Relaxed crystal structures

La12MgSi5 (Immm), relaxed in r2SCAN:
{"group": "Immm", "cell": {"a": 10.083, "b": 10.338, "c": 10.776}, "sites": [["La", "8l", 0, 0.2014, 0.2691], ["La", "8m", 0.2951, 0, 0.1808], ["La", "8n", 0.2343, 0.3236, 0], ["Mg", "2a", 0, 0, 0], ["Si", "2c", 0.5, 0.5, 0], ["Si", "4h", 0, 0.3811, 0.5], ["Si", "4j", 0.5, 0, 0.3893]]}

LaBe12Si (Fm-3c), relaxed in r2SCAN:
{"group": "Fm-3c", "cell": {"a": 10.558}, "sites": [["La", "8a", 0.25, 0.25, 0.25], ["Si", "8b", 0, 0, 0], ["Be", "96i", 0, 0.1786, 0.1144]]}

LaBe12Si (C2/m), relaxed in r2SCAN:
{"group": "C2/m", "cell": {"a": 10.508, "b": 10.477, "c": 7.426, "beta": 134.92}, "sites": [["La", "4h", 0, 0.2499, 0.5], ["Be", "2a", 0, 0, 0], ["Be", "2b", 0, 0.5, 0], ["Be", "8j", 0.1084, 0.1759, 0.2202], ["Be", "8j", 0.172, 0.1154, -0.0084], ["Si", "4i", 0.2944, 0, 0.3559], ["Be", "4i", 0.0599, 0, 0.3521], ["Be", "8j", 0.1756, 0.6144, 0.3453], ["Be", "8j", 0.1116, 0.6743, 0.0012], ["Be", "4i", 0.7856, 0, 0.2239], ["Be", "4i", 0.4318, 0, 0.2071]]}

La2Be31Si2 (P-6), relaxed in r2SCAN:
{"group": "P-6", "cell": {"a": 3.942, "c": 26.77}, "sites": [["Be", "1c", "1/3", "2/3", 0], ["Be", "1e", "2/3", "1/3", 0], ["La", "2g", 0, 0, 0.0812], ["Si", "2h", "1/3", "2/3", 0.1608], ["Be", "2i", "2/3", "1/3", 0.1655], ["Be", "6l", 0.3401, 0.0025, 0.233], ["Be", "2g", 0, 0, 0.298], ["Be", "2h", "1/3", "2/3", 0.3004], ["Be", "2i", "2/3", "1/3", 0.3007], ["Be", "6l", 0.3334, 0.0003, 0.3665], ["Be", "2g", 0, 0, 0.433], ["Be", "2h", "1/3", "2/3", 0.4334], ["Be", "2i", "2/3", "1/3", 0.4334], ["Be", "3k", 0.334, 0.0002, 0.5]]}

La2Be30Si3 (P-6), relaxed in r2SCAN:
{"group": "P-6", "cell": {"a": 3.944, "c": 26.856}, "sites": [["Be", "1c", "1/3", "2/3", 0], ["Si", "1e", "2/3", "1/3", 0], ["La", "2g", 0, 0, 0.0827], ["Si", "2h", "1/3", "2/3", 0.162], ["Be", "2i", "2/3", "1/3", 0.1665], ["Be", "6l", 0.3402, 0.0023, 0.2339], ["Be", "2g", 0, 0, 0.2986], ["Be", "2h", "1/3", "2/3", 0.3011], ["Be", "2i", "2/3", "1/3", 0.3014], ["Be", "6l", 0.3334, 0.0003, 0.3669], ["Be", "2g", 0, 0, 0.4332], ["Be", "2h", "1/3", "2/3", 0.4336], ["Be", "2i", "2/3", "1/3", 0.4337], ["Be", "3k", 0.334, 0.0001, 0.5]]}

La2Be29Si4 (P321), relaxed in r2SCAN:
{"group": "P321", "cell": {"a": 3.954, "c": 26.981}, "sites": [["Si", "2d", "1/3", "2/3", -0.0009], ["La", "2c", 0, 0, 0.0827], ["Si", "2d", "1/3", "2/3", 0.1632], ["Be", "2d", "2/3", "1/3", 0.1674], ["Be", "6g", 0.339, 0.0028, 0.2351], ["Be", "2c", 0, 0, 0.2998], ["Be", "2d", "1/3", "2/3", 0.3019], ["Be", "2d", "2/3", "1/3", 0.3022], ["Be", "6g", 0.3324, 0.0002, 0.3676], ["Be", "2c", 0, 0, 0.4336], ["Be", "2d", "1/3", "2/3", 0.4338], ["Be", "2d", "2/3", "1/3", 0.434], ["Be", "3f", 0.3333, 0, 0.5]]}

La2Be30Si3 (P-6), relaxed in PBEsol:
{"group": "P-6", "cell": {"a": 3.927, "c": 26.596}, "sites": [["Be", "1c", "1/3", "2/3", 0], ["Si", "1e", "2/3", "1/3", 0], ["La", "2g", 0, 0, 0.0818], ["Si", "2h", "1/3", "2/3", 0.1596], ["Be", "2i", "2/3", "1/3", 0.1642], ["Be", "6l", 0.3395, 0.0027, 0.2321], ["Be", "2g", 0, 0, 0.2973], ["Be", "2h", "1/3", "2/3", 0.2998], ["Be", "2i", "2/3", "1/3", 0.3001], ["Be", "6l", 0.3335, 0.0002, 0.3661], ["Be", "2g", 0, 0, 0.4328], ["Be", "2h", "1/3", "2/3", 0.4332], ["Be", "2i", "2/3", "1/3", 0.4332], ["Be", "3k", 0.334, 0.0001, 0.5]]}

La4Be63Si4 (P-6), relaxed in r2SCAN:
{"group": "P-6", "cell": {"a": 3.939, "c": 53.431}, "sites": [["Si", "1c", "1/3", "2/3", 0], ["Si", "1e", "2/3", "1/3", 0], ["La", "2g", 0, 0, 0.0422], ["Si", "2h", "1/3", "2/3", 0.084], ["Be", "2i", "2/3", "1/3", 0.084], ["La", "2g", 0, 0, 0.127], ["Be", "2h", "1/3", "2/3", 0.1655], ["Be", "2i", "2/3", "1/3", 0.1655], ["Be", "6l", 0.3394, -0.0001, 0.1983], ["Be", "2g", 0, 0, 0.2316], ["Be", "2h", "1/3", "2/3", 0.2326], ["Be", "2i", "2/3", "1/3", 0.2326], ["Be", "6l", 0.3339, 0, 0.2659], ["Be", "2g", 0, 0, 0.2993], ["Be", "2h", "1/3", "2/3", 0.2995], ["Be", "2i", "2/3", "1/3", 0.2995], ["Be", "6l", 0.3338, 0, 0.3329], ["Be", "2g", 0, 0, 0.3663], ["Be", "2h", "1/3", "2/3", 0.3664], ["Be", "2i", "2/3", "1/3", 0.3664], ["Be", "6l", 0.3335, 0, 0.3998], ["Be", "2g", 0, 0, 0.4332], ["Be", "2h", "1/3", "2/3", 0.4332], ["Be", "2i", "2/3", "1/3", 0.4332], ["Be", "6l", 0.3334, 0, 0.4666], ["Be", "1b", 0, 0, 0.5], ["Be", "1d", "1/3", "2/3", 0.5], ["Be", "1f", "2/3", "1/3", 0.5]]}

La4Be61Si6 (P321), relaxed in r2SCAN:
{"group": "P321", "cell": {"a": 3.948, "c": 53.62}, "sites": [["Si", "2d", "1/3", "2/3", -0.0015], ["La", "2c", 0, 0, 0.0419], ["Si", "2d", "1/3", "2/3", 0.0835], ["Be", "2d", "2/3", "1/3", 0.0839], ["La", "2c", 0, 0, 0.1248], ["Be", "2d", "1/3", "2/3", 0.1667], ["Si", "2d", "2/3", "1/3", 0.1645], ["Be", "6g", 0.3382, -0.0022, 0.2005], ["Be", "2c", 0, 0, 0.2328], ["Be", "2d", "1/3", "2/3", 0.2343], ["Be", "2d", "2/3", "1/3", 0.2341], ["Be", "6g", 0.3331, -0.0002, 0.2671], ["Be", "2c", 0, 0, 0.3002], ["Be", "2d", "1/3", "2/3", 0.3005], ["Be", "2d", "2/3", "1/3", 0.3005], ["Be", "6g", 0.3336, -0.0001, 0.3337], ["Be", "2c", 0, 0, 0.3668], ["Be", "2d", "1/3", "2/3", 0.367], ["Be", "2d", "2/3", "1/3", 0.367], ["Be", "6g", 0.3335, 0, 0.4002], ["Be", "2c", 0, 0, 0.4334], ["Be", "2d", "1/3", "2/3", 0.4335], ["Be", "2d", "2/3", "1/3", 0.4335], ["Be", "6g", 0.3334, 0, 0.4667], ["Be", "1b", 0, 0, 0.5], ["Be", "2d", "1/3", "2/3", 0.5]]}

La2Be31Si2 (P-3), relaxed in r2SCAN:
{"group": "P-3", "cell": {"a": 3.923, "c": 52.979}, "sites": [["Si", "2d", "1/3", "2/3", -0.0025], ["La", "2c", 0, 0, 0.0431], ["Si", "2d", "1/3", "2/3", 0.0855], ["Be", "2d", "2/3", "1/3", 0.0862], ["La", "2c", 0, 0, 0.1257], ["Be", "6g", 0.3354, 0.0001, 0.1787], ["Be", "6g", 0.6659, 0, 0.2134], ["Be", "6g", 0.3335, 0, 0.2474], ["Be", "6g", 0.6666, 0, 0.2812], ["Be", "6g", 0.3333, 0, 0.3149], ["Be", "6g", 0.6667, 0, 0.3485], ["Be", "6g", 0.3333, 0, 0.3822], ["Be", "6g", 0.6667, 0, 0.4159], ["Be", "6g", 0.3333, 0, 0.4495], ["Be", "6g", 0.6667, 0, 0.4832]]}

La4Be61Si6 (P321), relaxed in r2SCAN:
{"group": "P321", "cell": {"a": 3.944, "c": 53.733}, "sites": [["Si", "2d", "1/3", "2/3", -0.0016], ["La", "2c", 0, 0, 0.0419], ["Si", "2d", "1/3", "2/3", 0.0834], ["Be", "2d", "2/3", "1/3", 0.0838], ["La", "2c", 0, 0, 0.1247], ["Be", "2d", "1/3", "2/3", 0.1667], ["Si", "2d", "2/3", "1/3", 0.1644], ["Be", "6g", 0.3382, -0.0014, 0.201], ["Be", "6g", 0.6668, 0.0006, 0.2345], ["Be", "6g", 0.3337, -0.0001, 0.2676], ["Be", "6g", 0.6663, 0, 0.3008], ["Be", "6g", 0.3335, 0, 0.334], ["Be", "6g", 0.6665, 0, 0.3672], ["Be", "6g", 0.3335, 0, 0.4004], ["Be", "6g", 0.6666, 0, 0.4336], ["Be", "6g", 0.3334, 0, 0.4668], ["Be", "3f", 0.6666, 0, 0.5]]}

La4Be61Si6 (P3), relaxed in r2SCAN:
{"group": "P3", "cell": {"a": 3.947, "c": 53.886}, "sites": [["La", "1a", 0, 0, -0.0001], ["Si", "1b", "1/3", "2/3", 0.0398], ["Si", "1c", "2/3", "1/3", 0.0407], ["La", "1a", 0, 0, 0.0814], ["Si", "1b", "1/3", "2/3", 0.123], ["Be", "1c", "2/3", "1/3", 0.1229], ["La", "1a", 0, 0, 0.1643], ["Si", "1b", "1/3", "2/3", 0.2083], ["Si", "1c", "2/3", "1/3", 0.2042], ["La", "1a", 0, 0, 0.2477], ["Si", "1c", "2/3", "1/3", 0.2848], ["Be", "3d", 0.33, -0.0035, 0.3178], ["Be", "3d", 0.6665, 0.001, 0.3513], ["Be", "3d", 0.3334, 0.0001, 0.3845], ["Be", "3d", 0.6666, 0.0001, 0.4177], ["Be", "3d", 0.3335, 0.0001, 0.4508], ["Be", "3d", 0.6666, 0.0001, 0.484], ["Be", "3d", 0.3334, 0, 0.5171], ["Be", "3d", 0.6666, 0, 0.5502], ["Be", "3d", 0.3334, 0, 0.5833], ["Be", "3d", 0.6666, 0, 0.6164], ["Be", "3d", 0.3334, 0, 0.6495], ["Be", "3d", 0.6666, 0, 0.6826], ["Be", "3d", 0.3334, 0, 0.7158], ["Be", "3d", 0.6666, 0, 0.7489], ["Be", "3d", 0.3334, 0, 0.782], ["Be", "3d", 0.6666, 0, 0.8152], ["Be", "3d", 0.3335, 0, 0.8484], ["Be", "3d", 0.6664, 0, 0.8816], ["Be", "3d", 0.3343, 0, 0.915], ["Be", "3d", 0.6636, 0, 0.9489]]}
